Relaxed structures from a DFT study of F on O's site in amorphous InGaZnO4 of low density (4.75 g/cm³)

They can include metastable forms and reference structures, such as a clean host or a free molecule. Learned potentials proposed many of the starting structures, and made any amorphous part.

A periodic cell (FGa24In24O95Zn24, charge +1), relaxed in r2SCAN:
168
Lattice="13.9141 0 0 0 13.9141 0 0 0 13.9141" pbc="T T T"
O 12.022 2.221 0.02
O 6.197 8.979 0.101
O 11.071 8.781 0.23
O 3.76 5.912 0.324
Zn 2.236 10 0.296
Zn 4.803 1.435 0.355
O 6.829 1.542 0.487
In 7.309 7.233 0.534
O 6.664 12.269 0.588
O 4.084 13.59 0.607
In 13.298 8.48 0.739
In 11.066 10.903 0.678
F 0.041 5.487 0.782
O 1.485 8.261 0.799
O 8.951 10.687 1.022
Zn 9.242 4.835 1.188
O 13.087 10.509 1.182
O 11.221 4.367 1.384
O 4.88 3.171 1.559
Zn 2.687 6.971 1.56
Ga 5.206 12.574 1.637
O 8.991 6.666 1.705
Zn 5.441 9.062 1.838
O 11.091 0.492 2.004
Zn 10.393 7.957 1.967
Zn 6.693 2.627 2.094
O 2.115 10.894 2.13
Zn 12.44 5.58 2.211
In 11.572 2.476 2.337
O 12.311 7.497 2.353
O 7.997 4.149 2.507
O 6.303 7.363 2.464
O 3.798 8.392 2.699
O 5.006 10.868 2.693
O 10.777 11.696 2.718
Ga 9.112 10.834 2.843
In 0.195 11.213 2.834
Zn 4.114 4.1 3.031
O 2.935 5.706 3.076
Zn 7.607 6.048 3.185
O 9.687 9.164 3.3
Ga 3.28 10.098 3.283
O 13.452 13.083 3.332
Ga 11.57 13.205 3.32
O 5.618 13.358 3.29
O 13.337 2.488 3.382
O 7.033 2.002 3.903
O 10.131 2.642 3.914
In 4.751 6.964 4.001
O 7.898 11.45 4.048
Ga 6.09 11.735 4.045
Ga 8.406 3.258 4.089
O 12.497 5.281 4.082
O 5.678 5.097 4.213
Zn 12.672 7.213 4.41
O 3.927 2.822 4.524
Ga 1.865 5.827 4.619
O 0.751 7.295 4.58
O 13.882 10.182 4.601
In 13.636 0.844 4.743
In 5.32 1.197 4.732
O 8.496 6.705 4.721
Ga 13.26 3.8 4.769
O 11.637 0.118 4.959
O 2.848 9.722 5
O 1.099 4.263 5.131
In 9.531 8.372 5.175
Ga 1.183 8.944 5.235
O 5.461 11.024 5.61
O 1.444 1.098 5.72
O 8.238 4.128 5.668
O 3.39 6.131 5.653
O 11.489 8.001 5.668
In 10.713 1.812 5.751
Zn 2.225 2.799 5.752
O 4.318 13.691 5.799
O 5.744 7.502 5.878
O 12.599 2.59 5.993
In 4.708 4.298 5.952
Zn 8.373 11.448 6.003
Zn 13.87 11.393 6.222
In 7.366 6.054 6.27
O 8.187 9.49 6.345
O 1.624 12.157 6.461
Zn 2.559 13.808 6.725
O 5.713 2.083 6.775
In 5.998 9.357 6.786
O 9.816 12.333 6.838
Ga 5.337 12.544 6.785
O 7.117 12.825 6.825
O 9.087 1.487 6.907
Zn 3.989 7.161 7.134
O 1.132 9.075 7.074
In 7.541 2.923 7.162
Zn 12.026 8.934 7.189
O 3.299 3.455 7.257
In 2.738 10.608 7.27
O 12.482 10.819 7.254
O 6.11 4.834 7.457
O 4.059 9.038 7.671
O 8.583 6.802 7.856
In 8.658 13.661 7.99
Ga 4.34 2.22 8.109
O 4.212 11.902 8.07
Zn 8.552 8.757 8.264
O 3.428 0.69 8.449
In 10.939 11.514 8.375
O 10.34 9.363 8.498
O 8.596 3.726 8.721
O 6.793 9.472 8.729
O 4.085 6.588 8.942
O 12.88 8.455 8.939
Ga 0.667 9.087 8.878
Ga 8.625 5.529 9.158
O 1.552 10.711 9.2
O 7.753 0.79 9.597
O 5.144 2.984 9.627
In 5.29 5.132 9.624
O 9.8 12.805 9.582
Zn 3.604 8.254 9.676
O 6.157 12.24 9.784
In 4.227 13.232 9.756
Ga 11.519 9.141 9.972
Ga 5.913 10.434 9.995
Zn 8.147 2.564 10.1
O 1.657 8.127 10.093
O 7.145 5.787 10.25
O 11.622 10.902 10.393
O 4.118 9.97 10.506
O 9.75 5.265 10.605
Ga 2.384 10.79 10.829
Ga 7.088 13.46 10.796
O 5.472 0.433 11.238
O 11.018 7.936 11.227
Ga 5.458 2.289 11.325
Zn 11.272 6.08 11.252
O 3.011 12.486 11.266
In 10.063 11.924 11.43
O 7.203 3.052 11.681
O 4.664 5.173 11.681
O 6.352 10.023 11.731
Ga 1.398 8.164 11.934
In 8.12 5.314 12.027
O 1.617 6.159 12.125
O 8.04 12.602 12.1
O 3.557 8.056 12.223
O 1.528 10.006 12.278
O 9.311 10.149 12.263
O 12.36 5.006 12.421
Ga 3.435 6.243 12.456
Ga 4.795 9.418 12.541
Ga 9.976 8.501 12.639
O 13.558 7.72 12.685
O 4.447 2.597 12.788
O 8.666 7.251 12.825
Ga 13.909 5.915 12.889
Zn 3.73 12.528 13.002
O 11.19 12.416 13.162
O 9.209 0.88 13.26
Zn 8.192 2.48 13.289
O 9.494 4.03 13.278
In 7.542 10.725 13.318
Ga 11.354 3.833 13.468
O 3.984 10.688 13.632
In 5.072 4.37 13.712
In 11.071 0.41 13.846
O 6.954 5.262 13.788
Zn 7.713 13.74 13.871

A periodic cell (FGa24In24O95Zn24, charge +1), relaxed in HSE06:
168
Lattice="13.9141 0 0 0 13.9141 0 0 0 13.9141" pbc="T T T"
O 6.208 8.973 0.106
O 11.063 8.812 0.223
O 3.714 5.888 0.31
Zn 2.223 9.981 0.296
Zn 4.794 1.447 0.355
O 6.823 1.542 0.49
In 7.305 7.223 0.524
O 6.652 12.261 0.581
O 4.086 13.59 0.614
In 13.29 8.489 0.749
In 11.073 10.921 0.677
F 0.047 5.447 0.764
O 1.462 8.267 0.853
O 8.961 10.736 1.01
Zn 9.268 4.835 1.199
O 13.08 10.508 1.202
O 11.238 4.338 1.382
O 4.875 3.19 1.55
Zn 2.679 6.961 1.569
Ga 5.211 12.582 1.644
O 8.989 6.667 1.691
Zn 5.461 9.056 1.849
O 11.143 0.496 1.982
Zn 10.388 7.971 1.952
Zn 6.685 2.641 2.089
O 2.122 10.897 2.134
Zn 12.458 5.565 2.208
In 11.582 2.469 2.341
O 12.302 7.48 2.331
O 8.011 4.145 2.507
O 6.306 7.345 2.455
O 3.817 8.386 2.711
O 5.015 10.868 2.7
O 10.781 11.715 2.711
Ga 9.117 10.857 2.831
In 0.213 11.221 2.829
Zn 4.1 4.095 3.036
O 2.921 5.707 3.091
Zn 7.623 6.052 3.18
O 9.669 9.179 3.282
Ga 3.289 10.093 3.277
O 13.472 13.084 3.33
Ga 11.595 13.211 3.306
O 5.621 13.354 3.296
O 13.334 2.496 3.392
O 7.024 2.002 3.898
O 10.13 2.615 3.91
In 4.758 6.957 4.003
O 7.908 11.462 4.044
Ga 6.099 11.736 4.045
Ga 8.41 3.241 4.081
O 12.498 5.277 4.082
O 5.657 5.095 4.214
Zn 12.662 7.204 4.42
O 3.934 2.819 4.534
Ga 1.864 5.837 4.637
O 0.745 7.3 4.614
O 13.899 10.198 4.592
In 13.649 0.852 4.727
In 5.323 1.207 4.744
O 8.486 6.713 4.729
Ga 13.259 3.806 4.784
O 11.662 0.131 4.94
O 2.845 9.732 4.988
O 1.093 4.273 5.143
In 9.513 8.385 5.148
Ga 1.19 8.958 5.236
O 8.235 4.125 5.649
O 5.499 11.034 5.622
O 1.44 1.098 5.714
In 10.724 1.802 5.745
O 3.397 6.133 5.653
O 11.462 8.022 5.652
Zn 2.22 2.805 5.763
O 4.344 13.699 5.807
O 5.751 7.511 5.871
O 12.589 2.598 5.995
In 4.708 4.302 5.952
Zn 8.371 11.457 6.014
Zn 13.871 11.381 6.229
In 7.367 6.054 6.271
O 8.191 9.487 6.339
O 1.622 12.152 6.495
Zn 2.565 13.804 6.719
O 5.731 2.088 6.784
In 5.998 9.359 6.785
Ga 5.352 12.549 6.797
O 9.11 1.488 6.908
O 9.825 12.325 6.861
O 7.13 12.824 6.869
In 7.557 2.923 7.141
Zn 4.006 7.164 7.131
O 1.133 9.097 7.072
Zn 11.993 8.937 7.193
O 3.314 3.454 7.253
In 2.738 10.617 7.295
O 12.479 10.818 7.269
O 6.11 4.842 7.437
O 4.059 9.049 7.658
O 8.563 6.788 7.867
In 8.69 13.664 7.997
Ga 4.353 2.227 8.112
O 4.208 11.92 8.068
Zn 8.547 8.749 8.257
In 10.953 11.516 8.391
O 3.446 0.698 8.456
O 10.332 9.37 8.512
O 8.579 3.715 8.713
O 6.786 9.483 8.722
O 4.104 6.592 8.938
O 12.871 8.453 8.938
Ga 0.655 9.086 8.869
Ga 8.605 5.51 9.159
O 1.552 10.696 9.212
O 7.776 0.764 9.6
O 5.137 3.002 9.631
In 5.281 5.136 9.637
O 9.845 12.819 9.591
Zn 3.585 8.252 9.661
O 6.124 12.229 9.816
In 4.213 13.236 9.762
Ga 11.514 9.136 9.973
Ga 5.905 10.423 10.004
Zn 8.165 2.54 10.094
O 1.64 8.117 10.08
O 7.137 5.761 10.261
O 11.616 10.891 10.404
O 4.111 9.955 10.51
O 9.736 5.259 10.6
Ga 2.381 10.785 10.837
Ga 7.077 13.452 10.793
O 5.471 0.446 11.211
Zn 11.269 6.072 11.221
O 11.024 7.934 11.234
Ga 5.463 2.295 11.319
O 3.007 12.481 11.267
In 10.065 11.921 11.43
O 7.214 3.033 11.67
O 4.634 5.176 11.676
O 6.34 10.014 11.74
Ga 1.381 8.157 11.915
In 8.126 5.319 12.03
O 1.594 6.155 12.099
O 8.041 12.608 12.094
O 3.539 8.051 12.241
O 9.295 10.15 12.249
O 1.514 9.992 12.27
O 12.352 5.005 12.412
Ga 3.405 6.238 12.449
Ga 4.785 9.408 12.545
Ga 9.972 8.509 12.633
O 13.567 7.713 12.714
O 4.456 2.605 12.781
O 8.673 7.249 12.829
Ga 13.901 5.905 12.885
Zn 3.706 12.518 13.018
O 11.193 12.422 13.156
O 9.22 0.876 13.306
Zn 8.193 2.468 13.281
O 9.496 4.033 13.285
In 7.54 10.732 13.31
Ga 11.356 3.823 13.457
O 3.964 10.673 13.622
In 5.051 4.379 13.701
In 11.092 0.414 13.829
O 6.923 5.278 13.756
O 12.035 2.214 13.893
Zn 7.714 13.738 13.889

A periodic cell (FGa24In24O95Zn24, charge -1), relaxed in r2SCAN:
168
Lattice="13.9141 0 0 0 13.9141 0 0 0 13.9141" pbc="T T T"
In 11.217 0.531 0.04
O 6.288 8.998 0.124
O 9.238 0.922 0.154
O 11.04 8.874 0.222
Zn 7.715 13.743 0.212
O 3.68 5.968 0.302
Zn 2.246 9.928 0.285
Zn 4.688 1.42 0.352
O 6.679 1.533 0.466
In 7.35 7.186 0.542
O 6.593 12.258 0.587
O 3.993 13.551 0.62
In 11.093 11.029 0.654
F 0.11 5.518 0.757
O 1.415 8.264 0.843
In 13.227 8.47 0.777
O 8.978 10.822 1.01
O 11.313 4.323 1.132
O 13.083 10.522 1.195
Zn 9.429 4.669 1.329
In 0.136 1.731 1.526
O 4.745 3.192 1.541
Zn 2.595 6.938 1.592
Ga 5.138 12.555 1.643
O 9.041 6.597 1.697
O 12.311 0.273 1.772
Zn 10.366 7.969 1.931
Zn 5.495 9.04 1.858
Zn 6.6 2.687 2.02
Zn 12.368 5.43 2.15
O 2.148 10.894 2.1
O 12.253 7.414 2.315
O 7.914 4.187 2.462
O 6.338 7.354 2.477
O 3.81 8.364 2.661
O 5.018 10.837 2.695
O 10.768 11.924 2.657
Ga 9.169 10.954 2.832
In 0.237 11.142 2.834
Zn 4.044 4.065 3.079
O 2.868 5.687 3.099
Zn 7.683 6.06 3.172
O 9.736 9.26 3.254
Ga 3.296 10.064 3.258
O 5.551 13.348 3.285
Ga 11.806 13.292 3.297
O 13.755 2.313 3.57
O 6.823 2.066 3.846
O 9.89 2.57 3.851
O 12.58 5.247 4.005
In 4.733 6.942 3.993
O 7.91 11.5 4.032
Ga 6.096 11.75 4.029
O 13.551 12.763 3.969
Ga 8.261 3.244 4.063
O 5.567 5.052 4.212
Zn 12.671 7.179 4.345
O 13.851 10.027 4.542
O 3.786 2.83 4.603
O 0.742 7.275 4.561
Ga 13.282 3.739 4.692
Ga 1.833 5.807 4.666
O 8.506 6.738 4.734
In 5.205 1.227 4.751
O 11.584 0.176 4.927
O 2.839 9.712 4.964
In 13.579 0.876 5.096
In 9.546 8.42 5.118
Ga 1.195 8.903 5.245
O 1.049 4.307 5.298
In 10.584 1.884 5.594
O 8.065 4.166 5.632
O 11.501 8.018 5.612
O 5.482 11.053 5.601
O 3.366 6.166 5.681
O 5.75 7.516 5.832
Zn 13.784 11.585 5.841
O 4.271 13.696 5.824
Zn 2.139 2.831 5.917
O 12.479 2.65 5.964
In 4.658 4.318 5.998
Zn 8.365 11.489 5.999
O 1.344 1.148 6.153
In 7.333 6.088 6.276
O 8.191 9.519 6.299
O 1.599 12.124 6.447
O 5.669 2.106 6.79
In 6.009 9.364 6.758
O 9.81 12.367 6.828
Ga 5.334 12.562 6.784
O 7.113 12.85 6.843
Zn 2.545 13.753 6.845
O 9.055 1.529 6.931
O 1.24 8.946 7.078
Zn 12.08 9.058 7.06
O 12.562 10.93 7.128
In 7.508 2.945 7.169
Zn 3.897 7.238 7.158
In 2.719 10.61 7.263
O 3.297 3.5 7.371
O 6.066 4.875 7.494
O 4.1 9.093 7.609
O 8.514 6.837 7.891
In 8.67 13.698 8.002
O 4.194 11.941 8.066
Ga 4.338 2.224 8.161
Zn 8.577 8.804 8.22
In 11.024 11.585 8.311
O 10.36 9.439 8.4
O 3.443 0.695 8.528
O 8.541 3.767 8.735
O 6.822 9.509 8.709
O 12.868 8.509 8.85
Ga 0.671 9.091 8.824
O 4.059 6.624 8.952
Ga 8.543 5.565 9.196
O 1.532 10.71 9.192
O 7.76 0.794 9.63
In 5.227 5.124 9.636
O 9.882 12.858 9.551
O 5.193 2.963 9.663
O 6.198 12.261 9.797
In 4.248 13.212 9.793
Zn 3.644 8.194 9.886
Ga 11.499 9.177 9.886
Ga 5.917 10.452 9.973
Zn 8.104 2.593 10.103
O 1.609 8.123 10.079
O 7.08 5.741 10.325
O 11.662 10.929 10.335
O 4.126 10.027 10.389
O 9.712 5.326 10.602
Ga 2.415 10.756 10.797
Ga 7.096 13.482 10.849
Zn 11.25 6.134 11.228
O 10.975 7.996 11.157
O 5.454 0.4 11.283
O 2.994 12.457 11.28
Ga 5.46 2.256 11.373
In 10.139 11.998 11.407
O 4.478 5.102 11.645
O 7.217 2.934 11.749
O 6.364 10.134 11.739
Ga 1.139 8.186 11.851
O 3.868 8.029 12.027
In 8.134 5.277 12.08
O 1.564 6.31 12.153
O 9.325 10.211 12.206
O 8.132 12.76 12.171
O 12.354 5.037 12.311
O 1.564 9.94 12.257
Ga 3.399 6.317 12.436
Ga 9.973 8.555 12.61
Ga 4.934 9.391 12.634
O 13.412 7.735 12.693
O 4.366 2.576 12.773
O 8.692 7.273 12.827
Ga 13.843 5.921 12.888
O 11.977 2.121 12.968
Zn 3.705 12.476 13.013
O 11.189 12.517 13.138
Ga 11.333 3.739 13.309
O 9.418 3.992 13.264
In 7.605 10.82 13.299
Zn 8.227 2.393 13.38
O 3.986 10.629 13.647
In 4.95 4.375 13.686
O 6.801 5.323 13.708

A periodic cell (FGa24In24O95Zn24, charge -1), relaxed in HSE06:
168
Lattice="13.9141 0 0 0 13.9141 0 0 0 13.9141" pbc="T T T"
In 11.226 0.538 0.014
O 9.25 0.913 0.117
O 6.293 8.992 0.134
O 11.037 8.897 0.215
Zn 7.719 13.748 0.216
O 3.655 5.95 0.298
Zn 2.229 9.918 0.287
Zn 4.696 1.433 0.355
O 6.692 1.539 0.481
In 7.344 7.183 0.534
O 6.599 12.254 0.584
O 4.01 13.552 0.62
F 0.117 5.461 0.734
In 11.101 11.042 0.651
In 13.222 8.476 0.788
O 1.399 8.26 0.868
O 8.988 10.846 0.997
O 11.312 4.336 1.104
O 13.078 10.517 1.215
Zn 9.429 4.682 1.312
In 0.186 1.7 1.53
O 4.747 3.213 1.538
Zn 2.593 6.929 1.604
Ga 5.154 12.564 1.647
O 12.301 0.287 1.747
O 9.036 6.609 1.681
Zn 10.367 7.981 1.919
Zn 5.516 9.038 1.879
Zn 6.594 2.701 2.03
Zn 12.377 5.416 2.144
O 2.143 10.886 2.104
O 12.249 7.403 2.3
O 7.929 4.188 2.472
O 6.343 7.341 2.473
O 10.776 11.929 2.646
O 3.827 8.358 2.675
O 5.024 10.84 2.7
Ga 9.176 10.967 2.819
In 0.244 11.142 2.84
Zn 4.033 4.065 3.09
O 2.853 5.691 3.119
Zn 7.707 6.073 3.167
O 9.718 9.266 3.245
Ga 3.301 10.06 3.251
O 5.56 13.346 3.285
Ga 11.819 13.301 3.272
O 13.781 2.318 3.568
O 6.813 2.071 3.855
O 9.874 2.545 3.876
O 13.561 12.775 3.934
O 12.579 5.232 4
In 4.74 6.941 4.003
O 7.922 11.511 4.023
Ga 6.108 11.756 4.026
Ga 8.259 3.239 4.067
O 5.539 5.054 4.223
Zn 12.662 7.159 4.356
O 13.864 10.038 4.542
O 3.792 2.832 4.621
O 0.733 7.276 4.598
Ga 13.291 3.736 4.694
Ga 1.832 5.817 4.689
O 8.506 6.739 4.747
In 5.206 1.247 4.774
O 11.606 0.182 4.904
O 2.83 9.721 4.948
In 13.588 0.881 5.077
In 9.531 8.425 5.099
Ga 1.2 8.911 5.249
O 1.045 4.315 5.311
In 10.595 1.865 5.596
O 8.051 4.167 5.629
O 11.477 8.028 5.6
O 5.524 11.067 5.607
O 3.368 6.179 5.692
O 5.768 7.525 5.821
O 4.296 13.705 5.827
Zn 2.13 2.833 5.935
Zn 13.793 11.567 5.862
O 12.479 2.642 5.952
In 4.648 4.333 6.009
Zn 8.365 11.502 6.003
O 1.34 1.139 6.142
In 7.329 6.088 6.278
O 8.201 9.52 6.294
O 1.601 12.115 6.469
In 6.018 9.367 6.749
O 5.683 2.111 6.81
O 9.818 12.362 6.847
Ga 5.348 12.566 6.792
Zn 2.551 13.751 6.84
O 9.076 1.532 6.941
O 7.125 12.851 6.881
O 1.249 8.956 7.082
Zn 12.047 9.05 7.07
O 12.544 10.923 7.13
In 7.521 2.941 7.156
Zn 3.897 7.254 7.172
In 2.72 10.615 7.289
O 3.304 3.501 7.372
O 6.055 4.891 7.485
O 4.112 9.116 7.566
O 8.497 6.825 7.895
In 8.699 13.7 8.005
O 4.18 11.97 8.058
Ga 4.344 2.233 8.17
Zn 8.57 8.796 8.216
In 11.033 11.585 8.322
O 10.352 9.442 8.416
O 3.452 0.705 8.537
O 8.521 3.755 8.732
O 6.816 9.52 8.701
Ga 0.665 9.081 8.82
O 12.862 8.506 8.852
O 4.067 6.631 8.961
Ga 8.523 5.549 9.191
O 1.527 10.692 9.203
O 7.779 0.767 9.629
In 5.219 5.13 9.647
O 9.919 12.869 9.556
O 5.175 2.984 9.671
O 6.159 12.246 9.822
In 4.232 13.216 9.796
Zn 3.622 8.165 9.937
Ga 11.496 9.176 9.889
Ga 5.904 10.436 9.98
Zn 8.132 2.563 10.103
O 1.583 8.11 10.085
O 7.072 5.726 10.33
O 11.659 10.923 10.338
O 4.112 10.01 10.375
O 9.698 5.331 10.591
Ga 2.414 10.747 10.802
Ga 7.082 13.471 10.838
Zn 11.252 6.127 11.185
O 10.986 7.996 11.164
O 5.453 0.413 11.256
O 2.992 12.448 11.28
Ga 5.467 2.262 11.365
In 10.145 11.997 11.404
O 4.457 5.107 11.646
O 7.226 2.916 11.734
O 6.353 10.124 11.748
Ga 1.105 8.182 11.849
O 3.883 8.018 12.044
In 8.136 5.295 12.076
O 1.549 6.314 12.149
O 9.32 10.213 12.193
O 8.125 12.746 12.151
O 12.353 5.034 12.285
O 1.554 9.925 12.253
Ga 3.379 6.313 12.441
Ga 9.973 8.562 12.606
O 13.408 7.722 12.722
Ga 4.942 9.378 12.658
O 4.388 2.586 12.773
O 8.69 7.282 12.828
O 11.948 2.124 12.927
Ga 13.836 5.907 12.883
Zn 3.689 12.463 13.025
O 11.191 12.517 13.131
Ga 11.327 3.743 13.289
O 9.41 4.004 13.251
In 7.612 10.832 13.284
Zn 8.231 2.39 13.367
O 3.97 10.613 13.64
In 4.942 4.385 13.681
O 6.786 5.338 13.684
